Relaxed structures from a DFT study of an O vacancy near the interface of amorphous Al2O3 on bixbyite In2O3(001)

They can include metastable forms and reference structures, such as a clean host or a free molecule. Learned potentials proposed many of the starting structures, and made any amorphous part.

A reaction's end (Al44HIn48O137, charge +1), relaxed in r2SCAN:
230
Lattice="10.1571 0 0 0 10.1571 0 0 0 26.5713" pbc="T T T"
O 6.566 4.007 0.131
O 1.959 4.534 0.192
O 3.866 9.423 0.363
In 2.653 7.687 0.873
In 0.081 4.946 0.982
In 0.183 9.772 1.016
In 7.899 2.663 1.124
In 5.292 5.401 1.143
In 7.58 7.708 1.112
In 2.706 2.797 1.163
In 5.287 0.53 1.26
O 9.332 1.193 2.09
O 1.18 6.38 2.113
O 6.315 9.07 2.133
O 4.189 4.017 2.188
O 3.982 6.768 2.301
O 1.683 9.078 2.341
O 9.055 8.606 2.441
O 8.785 4.115 2.467
O 6.75 6.285 2.481
O 6.528 1.718 2.625
O 3.708 1.316 2.658
O 1.412 3.575 2.651
In 7.848 0.087 3.313
In 2.644 5.22 3.282
In 10.014 2.644 3.646
In 0.449 7.691 3.606
In 5.499 7.721 3.616
In 4.968 2.742 3.681
In 2.559 0.056 3.852
In 7.796 5.21 4.007
O 3.995 8.807 4.718
O 1.457 1.65 4.817
O 6.459 3.687 4.833
O 9.095 6.771 4.789
O 6.812 9.148 4.842
O 8.805 1.24 4.857
O 3.663 4.117 4.887
O 1.733 6.332 4.867
O 9.239 4.002 5.236
O 6.301 6.447 5.219
O 1.22 9.068 5.158
O 4.479 1.567 5.605
In 0.181 0.46 6.223
H 5.087 2.058 6.194
In 7.837 2.7 6.206
In 2.604 2.784 6.229
In 5.216 4.925 6.237
In 0.144 5.582 6.218
In 2.645 7.767 6.203
In 7.777 7.755 6.202
In 5.252 9.805 6.191
O 1.227 4.063 7.236
O 4.094 6.46 7.196
O 9.207 9.091 7.186
O 8.715 6.339 7.549
O 3.628 9.195 7.523
O 1.71 1.297 7.571
O 9.097 1.702 7.643
O 6.77 4.052 7.574
O 1.326 6.816 7.642
O 6.433 8.792 7.65
O 4.003 3.683 7.67
In 7.804 0.143 8.439
In 2.662 5.27 8.466
In 0.483 2.703 8.797
In 4.852 7.799 8.781
In 9.957 7.773 8.787
In 5.508 2.813 8.901
In 2.67 0.179 9.104
In 7.761 5.258 9.104
O 6.753 1.324 9.842
O 6.417 6.847 9.845
O 9.1 3.675 9.876
O 1.331 8.768 9.891
O 3.983 1.759 9.964
O 1.697 4.139 10.001
O 3.629 6.4 9.982
O 8.733 9.22 9.964
O 9.186 6.442 10.338
O 4.078 9.173 10.309
O 1.241 1.371 10.36
O 6.369 4.112 10.354
In 5.169 0.542 11.343
In 7.799 2.728 11.295
In 0.134 4.9 11.331
In 5.245 5.653 11.327
In 2.673 7.844 11.322
In 7.73 7.805 11.311
In 0.125 10.007 11.334
In 2.65 2.697 11.387
O 4.124 4.064 12.178
O 6.281 9.158 12.23
O 9.176 1.393 12.383
O 1.232 6.454 12.351
O 6.409 1.833 12.595
O 6.805 6.393 12.636
O 8.752 4.141 12.665
O 4.024 6.911 12.705
O 9.098 8.781 12.667
O 1.686 9.218 12.675
O 1.351 3.677 12.785
O 3.616 1.334 12.864
In 7.669 0.158 13.437
In 2.727 5.3 13.41
In 4.931 2.786 13.847
In 0.411 7.757 13.833
In 9.982 2.758 13.958
In 5.503 7.775 13.964
In 7.884 5.34 14.189
In 2.546 0.107 14.303
O 3.877 4.329 14.835
O 8.933 7.006 14.913
O 6.978 8.989 14.882
O 4.152 9.094 15.02
O 1.068 1.463 15.118
O 6.727 3.604 15.074
O 8.683 1.156 15.2
O 5.811 1.287 15.165
O 2.116 6.33 15.248
O 6.112 6.18 15.28
O 9.363 4.197 15.387
O 1.109 8.955 15.45
Al 7.259 2.037 15.789
Al 7.999 8.111 15.949
Al 4.773 0.218 16.071
Al 10.14 0.213 16.117
O 3.348 1.234 16.306
Al 6.01 4.749 16.253
Al 3.098 4.989 16.307
O 1.643 3.935 16.461
Al 1.726 7.367 16.678
Al 1.91 2.146 16.778
Al 0.086 4.814 16.776
O 9.127 9.093 16.928
O 4.637 4.103 17.163
O 0.187 6.543 17.258
O 7.042 7.647 17.348
O 7.468 4.894 17.377
O 5.646 10 17.52
O 0.61 1.126 17.56
O 7.33 2.111 17.55
O 3.043 6.264 17.597
O 1.444 8.588 17.997
Al 9.847 8.137 18.343
Al 8.021 3.515 18.427
O 9.793 3.992 18.389
Al 7.462 6.327 18.387
O 2.419 2.824 18.537
Al 5.869 8.444 18.472
Al 4.146 3.231 18.607
Al 6.533 0.879 18.707
O 4.189 8.232 18.95
O 5.943 6.505 19.23
Al 0.729 0.719 19.295
Al 3.804 6.425 19.302
Al 2.582 8.768 19.306
O 5.004 1.831 19.387
O 8.772 6.973 19.424
Al 1.093 3.596 19.488
O 6.829 9.434 19.567
O 9.734 9.521 19.631
O 6.904 3.932 19.706
O 4.201 4.589 19.716
O 2.427 0.29 19.79
O 7.704 1.465 20.027
O 2.195 7.259 20.116
O 0.271 2.185 20.219
O 1.818 4.723 20.648
Al 5.9 5.288 20.603
Al 8.217 9.871 20.658
Al 3.934 1.013 20.777
Al 6.495 2.572 20.913
O 4.382 6.354 21.199
Al 8.5 6.829 21.232
Al 1.551 6.32 21.446
O 3.095 2.433 21.539
Al 3.624 4.226 21.503
Al 9.314 2.29 21.648
O 5.553 1.214 21.736
O 7.254 5.723 21.69
O 5.441 3.931 21.785
O 7.851 8.409 21.789
O 3.736 9.489 21.778
O 9.997 6.172 21.946
O 9.145 0.551 22.039
O 7.785 2.99 22.084
Al 4 7.73 22.213
O 0.222 3.39 22.596
O 2.358 7.302 22.749
Al 1.907 2.801 22.929
O 1.476 0.932 22.955
Al 6.905 4.228 23.072
O 2.819 4.465 23.092
Al 2.928 10.141 23.199
Al 6.922 8.304 23.34
Al 10.148 0.043 23.395
Al 9.942 4.981 23.36
Al 5.713 1.178 23.48
O 5.204 7.755 23.524
O 0.108 8.531 23.917
O 6.881 10.017 23.989
O 4.094 0.905 24.139
O 8.414 4.685 24.119
O 6.093 5.381 24.15
O 6.161 2.719 24.166
O 7.94 7.363 24.403
O 0.874 5.836 24.493
Al 1.74 7.631 24.468
O 2.512 9.279 24.628
O 1.721 2.99 24.706
O 9.487 0.998 24.796
Al 4.851 6.379 24.886
Al 2.425 4.772 25.022
Al 7.484 5.781 25.23
O 3.143 6.771 25.348
Al 7.908 0.328 25.378
Al 9.439 7.745 25.359
Al 0.468 2.166 25.601
Al 5.337 3.22 25.634
O 4.218 4.597 25.582
Al 3.223 0.407 25.75
O 6.049 6.757 26.265
O 0.869 8.017 26.283
O 8.597 9.111 26.292
O 6.934 1.157 26.523
O 4.241 1.95 26.469
O 8.793 6.312 26.501
O 1.593 1.083 26.568
O 9.596 3.171 26.55

A reaction's end (Al44HIn48O137, charge +1), relaxed in r2SCAN:
230
Lattice="10.1571 0 0 0 10.1571 0 0 0 26.5713" pbc="T T T"
O 6.537 4.019 0.145
O 1.933 4.546 0.188
O 3.847 9.424 0.35
In 2.632 7.685 0.868
In 0.059 4.952 0.993
In 0.125 9.787 0.998
In 7.866 2.669 1.136
In 7.546 7.722 1.141
In 2.693 2.822 1.154
In 5.288 5.425 1.19
In 5.253 0.535 1.255
O 9.297 1.205 2.116
O 1.153 6.385 2.12
O 4.179 4.028 2.21
O 6.288 9.094 2.176
O 3.961 6.785 2.312
O 1.616 9.073 2.288
O 8.741 4.135 2.477
O 6.718 6.331 2.528
O 9.014 8.625 2.466
O 3.627 1.347 2.564
O 6.488 1.718 2.631
O 1.381 3.604 2.647
In 2.637 5.231 3.286
In 7.804 0.097 3.354
In 9.976 2.686 3.647
In 0.434 7.701 3.607
In 2.423 0.116 3.748
In 4.932 2.705 3.699
In 5.456 7.81 3.701
In 7.775 5.242 4.028
O 3.903 8.918 4.605
O 1.385 1.69 4.808
O 6.448 3.676 4.836
O 9.092 6.798 4.81
O 8.766 1.273 4.874
O 3.661 4.072 4.897
O 1.777 6.378 4.864
H 4.169 0.351 4.991
O 6.761 9.241 4.967
O 1.188 9.098 5.136
O 9.23 4.042 5.248
O 6.301 6.462 5.24
O 4.279 1.296 5.318
In 0.171 0.48 6.21
In 2.657 2.717 6.219
In 7.835 2.721 6.208
In 5.221 4.897 6.228
In 0.197 5.612 6.203
In 7.771 7.775 6.232
In 2.75 7.88 6.157
In 5.661 0.165 6.616
O 1.276 4.064 7.208
O 4.125 6.47 7.171
O 9.257 9.105 7.213
O 3.811 9.285 7.5
O 1.735 1.279 7.561
O 9.117 1.729 7.644
O 6.803 4.046 7.572
O 8.767 6.34 7.555
O 1.398 6.866 7.6
O 4.035 3.655 7.654
O 6.576 8.733 7.785
In 2.699 5.284 8.423
In 7.934 0.136 8.527
In 0.534 2.715 8.779
In 4.911 7.796 8.758
In 10.023 7.758 8.78
In 5.555 2.771 8.861
In 2.733 0.165 9.083
In 7.804 5.249 9.1
O 6.818 1.315 9.866
O 9.145 3.666 9.874
O 6.459 6.817 9.862
O 1.398 8.764 9.878
O 4.037 1.745 9.955
O 1.746 4.143 9.978
O 3.675 6.393 9.955
O 8.83 9.194 10.014
O 1.29 1.365 10.342
O 6.401 4.083 10.331
O 9.237 6.43 10.333
O 4.131 9.161 10.31
In 5.212 0.531 11.348
In 7.833 2.726 11.298
In 0.178 4.887 11.323
In 5.285 5.634 11.31
In 2.724 7.831 11.307
In 7.783 7.779 11.323
In 2.695 2.693 11.366
In 0.198 10 11.356
O 4.162 4.055 12.174
O 6.333 9.146 12.222
O 1.272 6.445 12.34
O 9.221 1.385 12.379
O 6.447 1.823 12.604
O 6.839 6.375 12.637
O 8.787 4.136 12.662
O 4.064 6.896 12.693
O 9.148 8.769 12.685
O 1.738 9.197 12.677
O 1.388 3.665 12.771
O 3.646 1.328 12.855
In 7.716 0.144 13.434
In 2.761 5.294 13.401
In 4.956 2.778 13.845
In 0.453 7.73 13.844
In 10.013 2.756 13.953
In 5.533 7.769 13.957
In 7.907 5.329 14.192
In 2.571 0.104 14.304
O 3.895 4.325 14.834
O 8.954 6.995 14.916
O 7.001 8.984 14.879
O 4.177 9.088 15.011
O 1.085 1.455 15.113
O 6.742 3.599 15.073
O 8.7 1.151 15.2
O 5.824 1.286 15.171
O 2.12 6.331 15.239
O 6.13 6.177 15.277
O 9.379 4.185 15.386
O 1.13 8.951 15.452
Al 7.276 2.03 15.789
Al 8.014 8.099 15.949
Al 4.787 0.211 16.071
Al 10.154 0.204 16.115
Al 6.018 4.745 16.25
O 3.358 1.223 16.304
Al 3.108 4.984 16.304
O 1.654 3.929 16.456
Al 1.734 7.362 16.681
Al 1.922 2.139 16.779
Al 0.095 4.806 16.777
O 9.14 9.085 16.926
O 4.645 4.102 17.162
O 0.196 6.535 17.26
O 7.05 7.645 17.349
O 7.473 4.891 17.378
O 5.653 9.995 17.523
O 0.618 1.122 17.557
O 7.338 2.107 17.552
O 3.048 6.262 17.591
O 1.446 8.583 18.001
Al 9.851 8.132 18.348
Al 8.023 3.512 18.431
O 9.796 3.985 18.387
Al 7.464 6.323 18.389
O 2.424 2.822 18.535
Al 5.873 8.439 18.476
Al 4.15 3.233 18.608
Al 6.535 0.879 18.711
O 4.189 8.23 18.949
O 5.945 6.508 19.233
Al 0.727 0.715 19.294
Al 3.799 6.425 19.305
Al 2.582 8.768 19.312
O 5.005 1.833 19.388
O 8.772 6.97 19.427
Al 1.093 3.59 19.488
O 6.829 9.434 19.571
O 9.731 9.518 19.633
O 6.902 3.934 19.708
O 4.198 4.592 19.715
O 2.425 0.291 19.788
O 7.702 1.468 20.032
O 2.191 7.256 20.116
O 0.266 2.18 20.216
O 1.814 4.723 20.642
Al 5.894 5.292 20.608
Al 8.213 9.868 20.663
Al 3.928 1.014 20.78
Al 6.486 2.574 20.917
O 4.376 6.358 21.199
Al 8.491 6.829 21.236
Al 1.544 6.317 21.449
O 3.083 2.433 21.537
Al 3.614 4.225 21.502
Al 9.297 2.289 21.641
O 5.542 1.216 21.738
O 7.246 5.724 21.698
O 5.43 3.934 21.787
O 7.84 8.408 21.794
O 3.723 9.488 21.778
O 9.988 6.17 21.945
O 9.131 0.552 22.042
O 7.772 2.99 22.091
Al 3.987 7.729 22.22
O 0.205 3.394 22.584
O 2.343 7.305 22.751
Al 1.888 2.805 22.926
O 1.456 0.937 22.951
Al 6.893 4.228 23.082
O 2.797 4.469 23.084
Al 2.907 10.142 23.195
Al 6.905 8.302 23.345
Al 10.13 0.048 23.401
Al 9.924 4.98 23.359
Al 5.692 1.182 23.484
O 5.189 7.752 23.531
O 0.079 8.535 23.917
O 6.859 10.019 23.992
O 4.071 0.908 24.131
O 8.4 4.686 24.13
O 6.146 2.721 24.173
O 6.079 5.38 24.163
O 7.918 7.362 24.412
O 0.856 5.838 24.489
Al 1.714 7.638 24.471
O 2.482 9.288 24.625
O 1.688 3.003 24.701
O 9.462 1.004 24.801
Al 4.829 6.373 24.901
Al 2.4 4.78 25.017
Al 7.465 5.781 25.247
Al 7.881 0.335 25.38
O 3.121 6.783 25.351
Al 9.414 7.744 25.366
Al 0.442 2.178 25.604
Al 5.311 3.238 25.633
O 4.188 4.606 25.569
Al 3.195 0.416 25.747
O 6.028 6.759 26.283
O 0.843 8.013 26.274
O 8.566 9.114 26.298
O 4.221 1.962 26.448
O 6.915 1.156 26.536
O 8.765 6.319 26.519
O 1.562 1.089 26.561
O 9.57 3.173 26.567

A reaction's end (Al44HIn48O137, charge +1), relaxed in r2SCAN:
230
Lattice="10.1571 0 0 0 10.1571 0 0 0 26.5713" pbc="T T T"
O 6.511 4.037 0.101
O 1.977 4.528 0.247
O 3.894 9.476 0.332
In 2.692 7.767 0.916
In 0.095 4.97 1.037
In 0.226 9.824 1.03
In 7.891 2.696 1.086
In 7.605 7.752 1.109
In 5.308 0.576 1.224
In 2.718 2.793 1.203
In 5.345 5.431 1.22
O 9.328 1.233 2.068
O 1.21 6.431 2.117
O 6.319 9.096 2.114
O 4.213 4.035 2.214
O 4.012 6.794 2.315
O 9.085 8.648 2.44
O 1.732 9.161 2.383
O 3.684 1.34 2.538
O 8.76 4.13 2.455
O 6.796 6.333 2.497
O 6.525 1.744 2.61
O 1.392 3.625 2.661
In 7.841 0.109 3.283
In 2.663 5.245 3.283
In 9.993 2.661 3.631
In 5.525 7.749 3.629
In 0.49 7.753 3.612
In 4.928 2.678 3.733
In 2.682 0.142 3.945
In 7.797 5.214 4.013
O 4.032 8.737 4.749
O 8.769 1.238 4.849
O 1.371 1.689 4.797
O 6.441 3.681 4.821
O 9.118 6.784 4.772
O 6.823 9.167 4.832
O 3.652 4.136 4.894
O 1.74 6.346 4.866
O 9.202 4.003 5.237
O 6.317 6.423 5.221
O 1.28 9.095 5.17
O 4.141 1.369 5.312
In 0.19 0.469 6.164
In 2.654 2.712 6.194
In 7.785 2.677 6.164
In 5.201 4.895 6.207
In 0.159 5.568 6.18
In 7.765 7.74 6.163
In 2.681 7.771 6.188
In 5.245 9.96 6.151
O 9.274 9.036 7.131
O 1.227 4.032 7.205
O 4.101 6.436 7.191
O 8.71 6.317 7.535
O 3.651 9.201 7.544
O 1.681 1.278 7.573
O 9.064 1.699 7.625
O 6.734 3.993 7.586
O 1.335 6.804 7.626
O 6.429 8.812 7.607
O 3.953 3.685 7.67
In 7.925 0.05 8.308
In 2.637 5.261 8.43
In 4.855 7.775 8.732
In 0.471 2.697 8.761
In 9.967 7.725 8.767
In 5.402 2.852 8.889
In 2.635 0.154 9.088
In 7.755 5.216 9.068
H 5.73 0.396 9.192
O 6.42 0.988 9.542
O 6.403 6.798 9.823
O 9.062 3.616 9.895
O 1.309 8.747 9.895
O 8.721 9.21 9.946
O 3.952 1.739 10.012
O 1.665 4.137 9.985
O 3.618 6.379 9.966
O 9.164 6.415 10.322
O 4.066 9.155 10.309
O 1.212 1.362 10.357
O 6.365 4.03 10.358
In 0.133 4.902 11.314
In 5.22 5.632 11.308
In 2.654 7.814 11.303
In 7.705 7.787 11.284
In 0.11 10 11.327
In 2.609 2.702 11.378
In 7.806 2.822 11.419
In 4.991 0.475 11.517
O 4.113 4.043 12.17
O 6.254 9.133 12.249
O 1.214 6.447 12.346
O 9.137 1.397 12.392
O 6.368 1.803 12.527
O 6.788 6.367 12.615
O 9.075 8.774 12.642
O 8.769 4.182 12.693
O 4.011 6.892 12.692
O 1.676 9.206 12.672
O 1.326 3.67 12.776
O 3.561 1.331 12.914
In 7.653 0.125 13.447
In 2.71 5.295 13.401
In 0.389 7.753 13.822
In 4.906 2.772 13.874
In 9.992 2.747 13.982
In 5.498 7.737 13.966
In 7.858 5.348 14.203
In 2.527 0.054 14.342
O 3.793 4.263 14.816
O 8.909 7.014 14.892
O 6.967 8.96 14.901
O 4.152 9.045 15.002
O 5.809 1.229 15.145
O 1.049 1.425 15.111
O 6.695 3.572 15.075
O 8.669 1.134 15.201
O 2.119 6.31 15.249
O 6.079 6.136 15.268
O 9.313 4.177 15.371
O 1.081 8.923 15.458
Al 7.239 2.005 15.787
Al 7.999 8.099 15.98
Al 4.787 0.142 16.082
Al 10.124 0.189 16.126
O 3.35 1.175 16.26
Al 6.026 4.735 16.285
Al 3.046 4.931 16.298
O 1.587 3.876 16.416
Al 1.671 7.301 16.693
Al 1.919 2.099 16.754
Al 0.043 4.777 16.755
O 9.126 9.082 16.955
O 4.62 4.082 17.118
O 0.107 6.511 17.211
O 7.468 4.866 17.397
O 7.06 7.592 17.363
O 7.283 2.066 17.544
O 0.63 1.087 17.553
O 2.853 6.125 17.642
O 5.593 9.896 17.566
O 1.462 8.512 18.029
O 9.763 3.934 18.339
Al 8 3.454 18.431
Al 7.591 6.311 18.413
Al 9.866 8.138 18.386
O 2.449 2.787 18.472
Al 4.172 3.2 18.572
Al 5.856 8.293 18.581
Al 6.509 0.811 18.715
O 4.142 8.005 18.972
Al 0.758 0.705 19.293
O 5.008 1.805 19.37
Al 1.098 3.588 19.379
Al 3.383 6.234 19.401
O 6.199 6.589 19.396
Al 2.6 8.721 19.361
O 8.9 6.951 19.456
O 6.814 9.406 19.602
O 9.745 9.534 19.626
O 6.922 3.913 19.717
O 4.287 4.569 19.658
O 2.461 0.273 19.766
O 7.72 1.455 20.011
O 0.31 2.191 20.186
O 1.888 4.865 20.289
O 2.108 7.317 20.291
Al 5.945 5.316 20.601
Al 8.232 9.838 20.663
Al 3.945 1.014 20.772
Al 6.501 2.569 20.912
O 4.298 6.272 21.211
Al 8.574 6.785 21.262
Al 3.695 4.246 21.426
O 3.113 2.48 21.509
Al 9.287 2.275 21.584
Al 1.667 6.17 21.642
O 5.555 1.222 21.723
O 7.314 5.679 21.733
O 5.455 3.945 21.787
O 7.904 8.374 21.796
O 3.751 9.498 21.764
O 9.168 0.543 22.018
O 10.059 6.117 22.003
O 7.775 2.956 22.092
Al 4.003 7.726 22.194
O 0.171 3.393 22.52
O 2.525 4.68 22.726
Al 1.851 2.855 22.822
O 1.5 0.971 22.928
O 2.409 7.359 22.853
Al 6.946 4.237 23.077
Al 2.942 10.154 23.192
Al 6.954 8.292 23.339
Al 0.016 0.073 23.388
Al 9.961 4.958 23.404
Al 5.745 1.184 23.469
O 5.23 7.743 23.488
O 0.12 8.568 23.937
O 6.914 10.02 23.972
O 4.121 0.923 24.11
O 6.181 2.729 24.151
O 8.438 4.663 24.165
O 6.129 5.391 24.158
O 7.96 7.364 24.424
Al 1.765 7.71 24.529
O 1.696 3.135 24.602
O 0.862 5.875 24.559
O 2.503 9.358 24.65
O 9.512 1.052 24.773
Al 4.846 6.372 24.876
Al 2.35 4.868 25.123
O 4.134 4.597 25.325
Al 7.496 5.783 25.255
Al 7.943 0.351 25.36
O 3.15 6.819 25.43
Al 9.461 7.762 25.374
Al 0.492 2.245 25.561
Al 5.293 3.277 25.561
Al 3.248 0.476 25.736
O 6.035 6.746 26.276
O 0.889 8.069 26.309
O 8.624 9.142 26.288
O 4.246 2.012 26.422
O 1.615 1.169 26.522
O 6.964 1.174 26.504
O 9.613 3.224 26.539
O 8.804 6.334 26.529

A reaction's end (Al44HIn48O137, charge +1), relaxed in r2SCAN:
230
Lattice="10.1571 0 0 0 10.1571 0 0 0 26.5713" pbc="T T T"
O 6.494 4.026 0.129
O 1.967 4.533 0.257
O 3.879 9.48 0.353
In 2.68 7.769 0.927
In 0.086 4.974 1.049
In 0.215 9.83 1.044
In 7.881 2.698 1.107
In 7.594 7.757 1.121
In 5.294 0.58 1.243
In 2.709 2.797 1.215
In 5.334 5.432 1.229
O 9.319 1.239 2.092
O 1.196 6.435 2.136
O 6.309 9.099 2.133
O 4.202 4.04 2.233
O 4.002 6.795 2.327
O 1.716 9.168 2.406
O 8.748 4.138 2.478
O 6.783 6.337 2.517
O 9.069 8.657 2.46
O 3.668 1.346 2.56
O 6.509 1.745 2.632
O 1.384 3.628 2.677
In 7.83 0.119 3.302
In 2.653 5.248 3.299
In 0.478 7.762 3.631
In 5.514 7.752 3.645
In 9.983 2.672 3.654
In 4.918 2.685 3.754
In 2.655 0.153 3.971
In 7.793 5.234 4.039
O 4.005 8.73 4.749
O 1.35 1.697 4.827
O 6.443 3.683 4.843
O 9.105 6.814 4.801
O 8.742 1.266 4.867
O 3.653 4.138 4.912
O 1.732 6.355 4.878
O 6.793 9.189 4.851
O 6.317 6.442 5.248
O 1.25 9.106 5.204
O 4.123 1.353 5.319
O 9.209 4.032 5.254
In 0.151 0.483 6.206
In 2.661 2.713 6.218
In 7.802 2.711 6.199
In 5.209 4.901 6.236
In 0.156 5.592 6.209
In 2.667 7.774 6.208
In 7.756 7.787 6.201
In 5.214 9.944 6.163
H 6.399 1.32 6.915
O 1.251 4.049 7.208
O 4.103 6.447 7.206
O 9.193 9.105 7.188
O 8.703 6.352 7.545
O 3.639 9.217 7.531
O 1.681 1.284 7.58
O 9.057 1.71 7.637
O 6.765 4.029 7.588
O 1.327 6.817 7.643
O 6.408 8.861 7.627
O 4.006 3.667 7.68
In 7.812 0.135 8.442
In 2.66 5.258 8.447
In 0.483 2.704 8.767
In 4.857 7.816 8.756
In 9.951 7.765 8.777
In 5.484 2.834 8.912
In 2.649 0.164 9.101
In 7.763 5.252 9.093
O 6.731 1.329 9.795
O 6.414 6.848 9.817
O 3.978 1.742 9.944
O 9.096 3.66 9.857
O 1.319 8.757 9.888
O 1.694 4.129 9.985
O 3.627 6.397 9.964
O 8.728 9.21 9.965
O 9.182 6.43 10.329
O 4.067 9.163 10.307
O 1.228 1.363 10.353
O 6.375 4.114 10.352
In 5.154 0.527 11.338
In 7.79 2.714 11.281
In 0.126 4.881 11.316
In 5.23 5.649 11.308
In 2.666 7.825 11.311
In 7.725 7.791 11.303
In 0.124 9.995 11.338
In 2.644 2.682 11.374
O 4.121 4.044 12.153
O 6.279 9.147 12.217
O 1.223 6.435 12.336
O 9.155 1.374 12.366
O 6.397 1.816 12.579
O 8.735 4.123 12.638
O 6.792 6.38 12.613
O 4.016 6.89 12.692
O 9.093 8.768 12.659
O 1.682 9.195 12.669
O 3.61 1.306 12.843
O 1.331 3.653 12.76
In 7.656 0.134 13.441
In 2.716 5.276 13.387
In 0.401 7.734 13.825
In 4.916 2.745 13.856
In 9.973 2.729 13.94
In 5.502 7.746 13.958
In 7.862 5.314 14.163
In 2.557 0.068 14.302
O 3.801 4.245 14.803
O 8.909 6.986 14.877
O 6.976 8.956 14.886
O 4.155 9.043 15.006
O 1.057 1.417 15.082
O 6.705 3.569 15.077
O 8.675 1.133 15.192
O 5.811 1.228 15.168
O 2.127 6.301 15.237
O 9.329 4.172 15.341
O 6.089 6.137 15.253
O 1.105 8.914 15.45
Al 7.246 2.003 15.786
Al 8.002 8.08 15.96
Al 4.784 0.142 16.087
Al 10.138 0.179 16.103
O 3.35 1.178 16.249
Al 6.032 4.737 16.269
Al 3.056 4.929 16.284
O 1.595 3.876 16.41
Al 1.919 2.1 16.732
Al 0.05 4.778 16.731
Al 1.682 7.309 16.676
O 9.135 9.071 16.93
O 4.627 4.087 17.113
O 0.118 6.511 17.2
O 7.47 4.87 17.391
O 7.063 7.597 17.358
O 0.634 1.084 17.535
O 7.297 2.064 17.548
O 2.867 6.13 17.631
O 5.587 9.899 17.575
O 1.466 8.512 18.024
O 9.769 3.938 18.325
Al 8.005 3.464 18.422
Al 7.59 6.314 18.406
Al 9.869 8.135 18.368
O 2.452 2.785 18.466
Al 4.173 3.204 18.562
Al 5.86 8.299 18.575
Al 6.514 0.814 18.715
O 4.147 8.011 18.975
Al 0.759 0.707 19.277
O 5.013 1.814 19.376
Al 1.1 3.588 19.368
Al 3.405 6.245 19.387
O 6.201 6.59 19.395
Al 2.599 8.721 19.357
O 8.902 6.95 19.45
O 6.821 9.406 19.599
O 9.745 9.535 19.613
O 6.933 3.914 19.72
O 4.29 4.573 19.653
O 2.461 0.273 19.766
O 7.721 1.452 20.026
O 0.306 2.191 20.176
O 1.89 4.849 20.305
O 2.114 7.311 20.285
Al 5.946 5.315 20.599
Al 8.238 9.837 20.659
Al 3.94 1.018 20.772
Al 6.496 2.569 20.913
O 4.3 6.274 21.212
Al 8.572 6.785 21.255
Al 3.683 4.248 21.42
O 3.108 2.478 21.516
Al 9.278 2.274 21.573
Al 1.667 6.17 21.635
O 5.548 1.224 21.73
O 7.312 5.682 21.739
O 5.45 3.947 21.787
O 7.904 8.374 21.798
O 3.747 9.5 21.773
O 9.172 0.542 22.019
O 10.058 6.121 22.003
O 7.768 2.954 22.101
Al 4 7.727 22.195
O 0.165 3.392 22.517
O 2.526 4.678 22.739
Al 1.845 2.858 22.826
O 1.498 0.976 22.948
O 2.405 7.358 22.854
Al 6.942 4.24 23.078
Al 2.942 0.001 23.201
Al 6.952 8.296 23.339
Al 0.011 0.08 23.396
Al 9.961 4.96 23.401
Al 5.741 1.189 23.474
O 5.228 7.743 23.493
O 0.119 8.575 23.951
O 6.909 10.023 23.981
O 4.119 0.926 24.125
O 6.177 2.731 24.165
O 8.438 4.67 24.169
O 6.126 5.39 24.171
O 7.957 7.376 24.435
Al 1.763 7.71 24.528
O 1.681 3.142 24.611
O 0.856 5.882 24.565
O 2.505 9.355 24.658
O 9.502 1.055 24.785
Al 4.842 6.375 24.883
Al 2.344 4.871 25.128
O 4.129 4.6 25.344
Al 7.499 5.795 25.253
Al 7.933 0.355 25.372
O 3.144 6.822 25.438
Al 9.459 7.771 25.385
Al 0.48 2.25 25.57
Al 5.286 3.276 25.574
Al 3.241 0.475 25.746
O 6.032 6.748 26.288
O 0.882 8.078 26.327
O 8.618 9.147 26.304
O 4.236 2.012 26.439
O 1.604 1.173 26.534
O 6.958 1.169 26.528
O 8.797 6.34 26.541
O 9.604 3.224 26.56
